Relaxed point defects in Hf2Se (P63/mmc)

Each is one defect in a periodic cell, named by the atoms that it adds and removes. Nearby atoms may have rearranged, and its site needn't be the most stable one. Unless it was free, the lattice is the bulk crystal's, which may come from another functional.

One interstitial He atom (HeHf36Se18), relaxed in r2SCAN with the lattice free:
55
Lattice="10.3473 0.0017 0.0006 5.1722 -8.9619 0.0006 -0.0007 0.0004 -12.234" pbc="T T T"
Hf 12.054 -6.954 -11.099
Hf 5.151 -6.944 -11.091
Hf 8.609 -6.943 -11.09
Hf 3.439 -3.956 -11.1
Hf 10.322 -3.954 -11.1
Hf 6.88 -3.937 -11.117
Hf 1.707 -0.978 -11.091
Hf 5.172 -0.981 -11.116
Hf 8.586 -0.982 -11.117
Se 6.881 -5.848 -9.256
Se 3.516 -0.025 -9.251
Se 10.242 -0.027 -9.256
Se 12.052 -8.94 -9.186
Se 10.334 -5.947 -9.195
Se 13.774 -5.947 -9.195
Se 5.157 -2.962 -9.187
Se 8.603 -2.962 -9.187
Se 12.054 -2.968 -9.195
He 6.872 -7.938 -8.327
Hf 12.054 -6.961 -7.286
Hf 3.445 -3.953 -7.286
Hf 6.881 -3.974 -7.269
Hf 10.316 -3.951 -7.286
Hf 5.144 -0.965 -7.268
Hf 8.618 -0.964 -7.269
Hf 5.109 -6.92 -7.248
Hf 8.655 -6.916 -7.246
Hf 1.707 -1.031 -7.246
Hf 6.881 -7.943 -4.971
Hf 10.34 -7.944 -4.966
Hf 13.768 -7.944 -4.966
Hf 12.054 -4.954 -4.99
Hf 5.153 -4.945 -4.967
Hf 8.608 -4.944 -4.966
Hf 3.439 -1.977 -4.967
Hf 6.881 -1.967 -4.975
Hf 10.322 -1.975 -4.966
Se 8.608 -8.94 -3.07
Se 12.054 -8.938 -3.065
Se 15.5 -8.939 -3.07
Se 6.88 -5.948 -3.071
Se 10.333 -5.948 -3.071
Se 13.775 -5.948 -3.071
Se 5.157 -2.964 -3.066
Se 8.605 -2.963 -3.065
Se 12.054 -2.967 -3.071
Hf 6.88 -7.943 -1.164
Hf 10.328 -7.94 -1.167
Hf 13.78 -7.94 -1.168
Hf 5.155 -4.958 -1.168
Hf 8.606 -4.956 -1.168
Hf 12.054 -4.954 -1.163
Hf 3.43 -1.968 -1.168
Hf 6.88 -1.967 -1.18
Hf 10.332 -1.967 -1.168

One interstitial B atom (BHf48Se24), relaxed in r2SCAN with the lattice free:
73
Lattice="-10.3454 -5.9729 0 10.3454 -5.9729 0 0 0 12.2278" pbc="T T T"
Hf -3.437 -9.955 1.146
Hf 3.44 -9.955 1.146
Hf -5.18 -6.967 1.13
Hf -1.714 -6.968 1.13
Hf 1.718 -6.968 1.13
Hf 5.183 -6.967 1.13
Hf -3.447 -3.967 1.13
Hf 0.002 -3.965 1.146
Hf 3.45 -3.967 1.13
Hf 0.002 -9.995 1.189
Hf -8.659 -6.94 1.189
Hf 8.662 -6.94 1.189
Se -5.176 -8.951 3.04
Se 5.179 -8.951 3.04
Se -3.447 -5.967 3.037
Se 0.002 -5.972 3.04
Se 3.45 -5.967 3.037
Se -1.724 -8.953 3.056
Se 1.727 -8.953 3.056
Se -6.894 -5.966 3.056
Se 6.897 -5.966 3.056
Se -1.723 -2.982 3.056
Se 1.726 -2.982 3.056
Se 0.002 -11.94 3.151
Hf -3.458 -9.943 4.941
Hf 3.461 -9.943 4.941
Hf -5.167 -6.962 4.949
Hf -1.725 -6.96 4.949
Hf 1.729 -6.96 4.949
Hf 5.17 -6.962 4.949
Hf -3.448 -3.98 4.949
Hf 0.002 -3.989 4.941
Hf 3.451 -3.98 4.949
Hf 0.002 -9.929 4.965
Hf -8.602 -6.973 4.965
Hf 8.605 -6.973 4.965
Hf -1.74 -10.935 7.232
Hf 1.743 -10.935 7.232
Hf -3.448 -7.954 7.248
Hf 3.451 -7.954 7.248
Hf -5.167 -4.973 7.248
Hf -1.725 -4.974 7.248
Hf 1.729 -4.974 7.248
Hf 5.17 -4.973 7.248
Hf 0.002 -2.005 7.232
Hf -6.884 -7.965 7.256
Hf 6.887 -7.965 7.256
Hf 0.002 -7.945 7.256
Se 0.002 -11.94 9.045
Se -1.723 -8.952 9.141
Se 1.726 -8.952 9.141
Se -6.894 -5.968 9.141
Se 6.897 -5.968 9.141
Se -1.724 -2.981 9.141
Se 1.727 -2.981 9.141
Se -5.167 -8.956 9.156
Se 5.17 -8.956 9.156
Se -3.447 -5.967 9.16
Se 0.002 -5.962 9.156
Se 3.45 -5.967 9.16
Hf -1.683 -10.968 11.008
Hf 1.686 -10.968 11.008
Hf 0.002 -1.939 11.008
Hf -6.905 -7.952 11.051
Hf -3.447 -7.968 11.066
Hf 0.002 -7.97 11.051
Hf 3.45 -7.968 11.066
Hf 6.908 -7.952 11.051
Hf -5.18 -4.967 11.066
Hf -1.714 -4.967 11.066
Hf 1.718 -4.967 11.066
Hf 5.183 -4.967 11.066
B 0.002 -11.94 12.212

One interstitial H atom (HHf48Se24), relaxed in r2SCAN with the lattice free:
73
Lattice="-10.3227 -5.9598 0 10.3227 -5.9598 0 0 0 12.2212" pbc="T T T"
H -8.601 -4.974 0.834
Hf -0.051 -9.911 1.174
Hf -5.156 -6.964 1.167
Hf -1.726 -6.955 1.169
Hf 1.722 -6.956 1.167
Hf 5.17 -6.955 1.169
Hf -6.828 -3.951 1.174
Hf -3.43 -3.978 1.169
Hf 0 -3.99 1.169
Hf 3.444 -3.99 1.169
Hf 6.874 -3.978 1.169
Hf 1.722 -1.061 1.174
Hf -1.723 -1.004 1.167
Se -1.73 -8.941 3.079
Se 1.722 -8.945 3.063
Se -6.878 -5.969 3.063
Se -3.441 -5.965 3.075
Se 0 -5.971 3.075
Se 3.444 -5.971 3.075
Se 6.885 -5.965 3.075
Se -5.149 -2.982 3.079
Se -1.716 -2.988 3.075
Se 1.722 -3 3.079
Se 5.16 -2.988 3.075
Se -0.001 -0.009 3.063
Hf 0.003 -9.942 4.979
Hf -5.161 -6.961 4.981
Hf -1.722 -6.958 4.983
Hf 1.722 -6.962 4.981
Hf 5.166 -6.958 4.983
Hf -6.881 -3.982 4.979
Hf -3.435 -3.981 4.983
Hf 0 -3.985 4.983
Hf 3.444 -3.985 4.983
Hf 6.879 -3.981 4.983
Hf -1.718 -1.001 4.981
Hf 1.722 -1 4.979
Hf -3.44 -7.954 7.279
Hf 0 -7.955 7.277
Hf 3.444 -7.955 7.277
Hf -8.601 -4.974 7.277
Hf -5.16 -4.973 7.277
Hf -1.719 -4.974 7.28
Hf 1.722 -4.976 7.279
Hf 5.163 -4.974 7.28
Hf 8.604 -4.973 7.277
Hf -3.438 -1.994 7.279
Hf 0.003 -1.995 7.277
Hf 3.441 -1.995 7.277
Se -1.72 -8.947 9.185
Se 1.722 -8.945 9.188
Se -6.878 -5.969 9.188
Se -3.44 -5.968 9.184
Se 0.002 -5.968 9.184
Se 3.442 -5.968 9.184
Se 6.884 -5.968 9.184
Se -5.159 -2.987 9.185
Se -1.719 -2.988 9.184
Se 1.722 -2.989 9.185
Se 5.163 -2.988 9.184
Se -0.001 -0.009 9.188
Hf -3.44 -7.954 11.088
Hf -0.004 -7.948 11.09
Hf 3.448 -7.948 11.09
Hf -8.601 -4.974 11.053
Hf -5.152 -4.973 11.09
Hf -1.719 -4.974 11.087
Hf 1.722 -4.975 11.088
Hf 5.163 -4.974 11.087
Hf 8.596 -4.973 11.09
Hf -3.439 -1.994 11.088
Hf -0.001 -2.002 11.09
Hf 3.445 -2.002 11.09

One interstitial O atom (Hf48OSe24), relaxed in r2SCAN with the lattice free:
73
Lattice="-10.3413 -5.9706 0 10.3413 -5.9706 0 0 0 12.2248" pbc="T T T"
O -8.616 -4.977 0.853
Hf -0.073 -9.909 1.159
Hf -5.185 -6.958 1.154
Hf -1.721 -6.952 1.153
Hf 1.725 -6.985 1.154
Hf 5.171 -6.952 1.153
Hf -3.433 -3.99 1.153
Hf -0.012 -3.988 1.153
Hf 3.462 -3.988 1.153
Hf 6.884 -3.99 1.153
Hf -6.818 -3.939 1.159
Hf 1.725 -1.082 1.159
Hf -1.706 -0.987 1.154
Se -1.742 -8.945 3.076
Se 1.725 -8.924 3.104
Se -6.864 -5.988 3.104
Se -3.445 -5.968 3.061
Se -0.002 -5.973 3.061
Se 3.452 -5.973 3.061
Se 6.895 -5.968 3.061
Se -5.149 -2.975 3.076
Se -1.719 -2.989 3.061
Se 1.725 -3.009 3.076
Se 5.17 -2.989 3.061
Se -0.027 -0.017 3.104
Hf -0.006 -9.948 4.969
Hf -5.164 -6.97 4.973
Hf -1.72 -6.96 4.971
Hf 1.725 -6.96 4.973
Hf 5.17 -6.96 4.971
Hf -6.885 -3.977 4.969
Hf -3.44 -3.987 4.971
Hf -0.006 -3.984 4.971
Hf 3.456 -3.984 4.971
Hf 6.89 -3.987 4.971
Hf -1.728 -0.999 4.973
Hf 1.725 -1.005 4.969
Hf -3.439 -7.966 7.268
Hf -0.002 -7.956 7.264
Hf 3.452 -7.956 7.264
Hf -8.616 -4.977 7.26
Hf -5.163 -4.977 7.264
Hf -1.722 -4.977 7.271
Hf 1.725 -4.969 7.268
Hf 5.172 -4.977 7.271
Hf 8.613 -4.977 7.264
Hf -3.452 -1.995 7.268
Hf -0.002 -1.997 7.264
Hf 3.452 -1.997 7.264
Se -5.164 -8.956 9.171
Se -1.719 -8.958 9.176
Se 1.725 -8.946 9.158
Se -6.883 -5.977 9.158
Se -3.444 -5.977 9.171
Se 0.005 -5.968 9.171
Se 3.445 -5.968 9.171
Se 6.894 -5.977 9.171
Se -5.172 -2.988 9.176
Se -1.727 -2.985 9.171
Se 1.725 -2.984 9.176
Se -0.008 -0.007 9.158
Hf -8.616 -4.977 11.015
Hf -6.885 -7.958 11.073
Hf -3.445 -7.962 11.087
Hf 0.009 -7.957 11.073
Hf 3.441 -7.957 11.073
Hf -5.168 -4.985 11.073
Hf -1.722 -4.977 11.073
Hf 1.725 -4.976 11.087
Hf 5.172 -4.977 11.073
Hf 8.618 -4.985 11.073
Hf -3.446 -1.992 11.087
Hf -0.007 -1.988 11.073

One interstitial Ni atom (Hf48NiSe24), relaxed in r2SCAN with the lattice free:
73
Lattice="-10.3815 -5.9937 0 10.3815 -5.9937 0 0 0 12.2115" pbc="T T T"
Hf 0.002 -9.987 1.133
Hf -5.202 -6.971 1.142
Hf -1.742 -7.017 1.142
Hf 1.745 -7.017 1.142
Hf 5.205 -6.971 1.142
Hf -3.433 -3.997 1.142
Hf 3.436 -3.997 1.142
Hf -1.732 -1.002 1.133
Hf 1.735 -1.002 1.133
Hf 0.002 -4.089 1.173
Hf -6.839 -3.951 1.173
Hf 6.843 -3.951 1.173
Se -1.735 -8.999 3.042
Se 1.738 -8.999 3.042
Se -6.923 -5.985 3.042
Se -3.459 -5.995 3.043
Se 3.462 -5.995 3.043
Se 6.926 -5.985 3.042
Se -1.719 -3 3.042
Se 1.722 -3 3.042
Se 0.002 -0.001 3.04
Se 0.002 -6.029 3.062
Se -5.16 -2.981 3.062
Se 5.163 -2.981 3.062
Hf 0.002 -9.997 4.945
Hf -5.196 -6.985 4.941
Hf -1.733 -7.004 4.941
Hf 1.736 -7.004 4.941
Hf 5.199 -6.985 4.941
Hf -6.921 -3.998 4.943
Hf -3.448 -3.996 4.941
Hf 0.002 -3.996 4.943
Hf 3.451 -3.996 4.941
Hf 6.924 -3.998 4.943
Hf -1.723 -0.997 4.945
Hf 1.727 -0.997 4.945
Hf -3.468 -7.989 7.225
Hf 0.002 -7.998 7.229
Hf 3.471 -7.989 7.225
Hf -5.182 -4.99 7.225
Hf -1.727 -5.005 7.225
Hf 1.73 -5.005 7.225
Hf 5.185 -4.99 7.225
Hf -3.454 -1.996 7.229
Hf 3.457 -1.996 7.229
Hf -8.656 -4.999 7.261
Hf 8.659 -4.999 7.261
Hf 0.002 -1.992 7.261
Se -1.739 -8.949 9.123
Se 1.742 -8.949 9.123
Se -6.877 -6.008 9.123
Se -3.459 -5.995 9.118
Se 0.002 -5.989 9.128
Se 3.462 -5.995 9.118
Se 6.88 -6.008 9.123
Se -5.194 -3.001 9.128
Se -1.761 -3.028 9.123
Se 1.764 -3.028 9.123
Se 5.197 -3.001 9.128
Se 0.002 -0.001 9.127
Hf 0.002 -7.952 11.039
Hf -8.406 -4.855 11.028
Hf 8.409 -4.855 11.028
Hf 0.002 -2.28 11.028
Hf -3.494 -2.02 11.039
Hf 3.497 -2.02 11.039
Hf -3.491 -7.961 11.051
Hf 3.494 -7.961 11.051
Hf -5.146 -4.984 11.051
Hf -1.74 -5.039 11.051
Hf 1.743 -5.039 11.051
Hf 5.149 -4.984 11.051
Ni 0.002 -0.001 11.638

One interstitial N atom (Hf48NSe24), relaxed in r2SCAN with the lattice free:
73
Lattice="-10.3228 -5.9599 0 10.3228 -5.9599 0 0 0 12.216" pbc="T T T"
Hf -3.402 -9.949 1.118
Hf 3.405 -9.949 1.118
Hf -5.163 -6.953 1.131
Hf 5.166 -6.953 1.131
Hf -1.713 -6.947 1.131
Hf 1.716 -6.947 1.131
Hf -3.443 -3.962 1.131
Hf 3.446 -3.962 1.131
Hf 0.002 -3.925 1.118
Hf 0.002 -10.008 1.163
Hf -8.67 -6.907 1.163
Hf 8.673 -6.907 1.163
Se -5.151 -8.939 3.031
Se -1.71 -8.936 3.036
Se 1.713 -8.936 3.036
Se 5.154 -8.939 3.031
Se -6.887 -5.961 3.036
Se -3.439 -5.954 3.034
Se 3.442 -5.954 3.034
Se 6.89 -5.961 3.036
Se 0.002 -5.944 3.031
Se -1.721 -2.965 3.036
Se 1.724 -2.965 3.036
Se 0.002 -11.914 3.153
Hf -3.443 -9.925 4.932
Hf 3.446 -9.925 4.932
Hf -5.158 -6.949 4.943
Hf -1.719 -6.945 4.943
Hf 1.722 -6.945 4.943
Hf 5.161 -6.949 4.943
Hf -3.441 -3.969 4.943
Hf 0.002 -3.972 4.932
Hf 3.444 -3.969 4.943
Hf 0.002 -9.904 4.96
Hf -8.58 -6.959 4.96
Hf 8.583 -6.959 4.96
Hf -1.739 -10.909 7.225
Hf 1.742 -10.909 7.225
Hf -3.441 -7.94 7.242
Hf 3.444 -7.94 7.242
Hf -5.158 -4.96 7.242
Hf -1.719 -4.963 7.242
Hf 1.722 -4.963 7.242
Hf 5.161 -4.96 7.242
Hf 0.002 -2.005 7.225
Hf -6.877 -7.943 7.253
Hf 0.002 -7.937 7.253
Hf 6.88 -7.943 7.253
Se 0.002 -11.914 9.032
Se -1.721 -8.943 9.149
Se 1.724 -8.943 9.149
Se -6.887 -5.948 9.149
Se 6.89 -5.948 9.149
Se -1.71 -2.972 9.149
Se 1.713 -2.972 9.149
Se -5.168 -8.929 9.154
Se 5.172 -8.929 9.154
Se -3.439 -5.954 9.151
Se 0.002 -5.964 9.154
Se 3.442 -5.954 9.151
Hf -1.65 -10.961 11.022
Hf 1.653 -10.961 11.022
Hf 0.002 -1.901 11.022
Hf 0.002 -7.984 11.067
Hf -6.917 -7.919 11.067
Hf -3.443 -7.946 11.054
Hf 3.446 -7.946 11.054
Hf 6.92 -7.919 11.067
Hf -5.163 -4.955 11.054
Hf -1.713 -4.961 11.054
Hf 1.716 -4.961 11.054
Hf 5.166 -4.955 11.054
N 0.002 -11.914 12.2
